Relaxed structures from a DFT study of the etch step (*Ge)2SiCl2 → the surface without it + SiCl2(g) (SiCl2 leaving; once the site has reacted with 1 Cl2; Ge in place of two of the site's Si neighbours) on Si(100)-(2×1), with one Cl on each dimer atom

They can include metastable forms and reference structures, such as a clean host or a free molecule. Learned potentials proposed many of the starting structures, and made any amorphous part.

A slab (Cl8Ge2H16Si53), relaxed in r2SCAN+rVV10 with the first 32 atoms held:
79
Lattice="10.8715 0 0 0 10.8715 0 0 0 27.5" pbc="T T F"
H 0.805 0.805 6.004
H 6.24 0.804 6
H 1.913 1.913 6.004
H 7.35 1.914 6
H 3.523 3.523 6.004
H 8.958 3.522 6
H 4.63 4.63 6.004
H 10.068 4.632 6
H 0.804 6.24 6
H 6.241 6.241 6.004
H 1.914 7.35 6
H 7.348 7.348 6.004
H 3.522 8.958 6
H 8.959 8.959 6.004
H 4.632 10.068 6
H 10.066 10.066 6.004
Si 0 0 6.927
Si 5.436 0 6.927
Si 2.718 2.718 6.927
Si 8.154 2.718 6.927
Si 0 5.436 6.927
Si 5.436 5.436 6.927
Si 2.718 8.154 6.927
Si 8.154 8.154 6.927
Si 4.077 1.359 8.286
Si 9.513 1.359 8.286
Si 1.359 4.077 8.286
Si 6.795 4.077 8.286
Si 4.077 6.795 8.286
Si 9.513 6.795 8.286
Si 1.359 9.513 8.286
Si 6.795 9.513 8.286
Si 8.135 0.019 9.644
Si 5.482 2.671 9.629
Si 10.863 2.734 9.64
Si 2.689 5.465 9.637
Si 5.42 8.162 9.64
Si 10.865 8.16 9.631
Si 8.167 5.414 9.662
Si 2.74 10.859 9.662
Si 4.096 4.057 10.862
Si 1.371 1.389 10.959
Si 1.325 6.829 11.032
Si 6.765 6.783 10.959
Si 9.497 9.528 10.954
Si 6.813 1.341 11.091
Si 9.528 4.056 11.069
Si 4.097 9.497 11.069
Si 10.865 0.036 12.272
Si 2.77 2.775 12.257
Si 5.378 5.384 12.256
Si 8.118 8.161 12.271
Si 10.87 5.459 12.431
Si 2.695 8.155 12.431
Si 8.195 2.69 12.484
Si 5.463 10.83 12.485
Si 4.031 1.402 13.684
Si 6.751 4.123 13.684
Ge 1.661 4.303 13.745
Ge 3.851 6.492 13.744
Si 9.424 6.833 13.695
Si 1.32 9.601 13.695
Si 9.637 1.332 13.816
Si 6.821 9.388 13.815
Si 2.244 0.533 14.931
Si 7.621 5.909 14.931
Si 10.447 8.577 14.875
Si 0.645 2.363 14.967
Si 5.329 2.825 15.015
Si 5.791 7.508 14.967
Si 8.748 10.276 15.013
Cl 6.483 1.671 16.256
Cl 4.172 3.983 16.277
Cl 0.207 7.947 16.737
Cl 2.789 0.039 16.856
Cl 0.132 2.751 16.923
Cl 8.115 5.365 16.856
Cl 5.403 8.021 16.923
Cl 8.592 10.432 17.068
